Orthorhombic BeTl2TiTe4 from first principles

This crystal was derived from BeTl2GeTe4 (I-42m; itself a constructed crystal) by rearranging the Be and Ge atoms into a pattern of space group Fmm2, then replacing Ge by Ti.

VASP relaxed the cell in r2SCAN, with PBE PAW potentials (Be, Ti_sv, Te, Tl_d), a 500 eV cutoff, Gaussian smearing of 0.1 eV. That geometry also served for the hybrid HSE06 (VASP). A copy was also relaxed with PBEsol (GPAW).

Computing times, on virtual CPUs of a shared Intel Xeon server
Method | k-points | One run
r2SCAN (VASP) | 4×4×4 | not given
PBEsol (GPAW) | 4×4×4 | 8.4 min on 8 CPUs
HSE06 (VASP) | 2×2×2 | not given
One run is the wall time to compute the 24-atom cell from scratch, at fixed geometry with those k-points, plus any analysis of its bands, orbitals and charges, which differs between methods.

A machine-learned potential finds that this structure, once disturbed, distorts and gains at least 15 meV per atom. Spin-orbit coupling is left out of the properties listed below, though the crystal holds Te and Tl.

data_BeTl2TiTe4
_symmetry_space_group_name_H-M 'Fmm2'
_symmetry_Int_Tables_number 42
_cell_length_a 12.175
_cell_length_b 12.25
_cell_length_c 19.897
_cell_angle_alpha 90
_cell_angle_beta 90
_cell_angle_gamma 90
loop_
_atom_site_label
_atom_site_fract_x
_atom_site_fract_y
_atom_site_fract_z
Be1 0 0 0.9992
Be2 0 0 0.3308
Ti1 0 0 0.6735
Be3 0 0 0.8378
Ti2 0 0 0.1666
Ti3 0 0 0.4914
Te1 0 0.3384 0.2557
Te2 0 0.1611 0.0808
Te3 0 0.1625 0.4093
Te4 0.3451 0 0.4179
Te5 0.1625 0 0.2541
Te6 0.3373 0 0.0825
Tl1 0.25 0.25 0.4975
Tl2 0.25 0.25 0.3351
Tl3 0.25 0.25 0.1675

Band gap (eV): r2SCAN gives 0.31, HSE06 gives 0.59, PBEsol gives 0.03
Formation energy (eV/atom): r2SCAN gives −0.474, PBEsol gives −0.315
Volume per atom (Å³): r2SCAN gives 30.91, PBEsol gives 28.35
Harmonic-mean hole mass (m_e): r2SCAN gives 0.58

In r2SCAN the gap is indirect; the valence edge is mainly Te p; the conduction edge is mainly Ti d.

At 0 K, the machine-learned potential PET-OMat-S finds a vibration that is very soft or unstable.